Relaxed point defects in NdNiAl4 (Cmcm)

Each is one defect in a periodic cell, named by the atoms that it adds and removes. Nearby atoms may have rearranged, and its site needn't be the most stable one. Unless it was free, the lattice is the bulk crystal's, which may come from another functional.

One interstitial H atom (Al16HNd4Ni4), relaxed in r2SCAN with the lattice free:
25
Lattice="0 0 -13.2554 -4.1055 -0.0012 -19.8831 6.1605 7.8775 39.7662" pbc="T T T"
Al -2.063 0.002 -23.211
Al -2.063 0.002 -19.872
Al -2.058 0.003 -16.567
Al -2.058 0.003 -13.26
Al -0.012 1.235 -8.286
Ni -0.01 3.528 -8.286
Al -0.008 4.825 -6.225
Nd -0.01 1.787 -4.979
Al -0.007 4.835 -3.655
Al -0.009 1.251 -1.658
Ni -0.008 3.541 -1.658
Al -0.007 4.835 0.338
Nd -0.01 1.787 1.663
Al -0.008 4.825 2.909
Al 2.062 3.007 3.665
H -0.004 5.073 4.97
Nd 2.07 6.089 4.97
Al 2.062 3.007 6.274
Ni 2.046 4.324 8.283
Al 2.048 6.616 8.286
Al 2.027 3.006 10.291
Nd 2.026 6.088 11.597
Al 2.027 3.006 12.903
Ni 2.046 4.323 14.912
Al 2.048 6.616 14.909
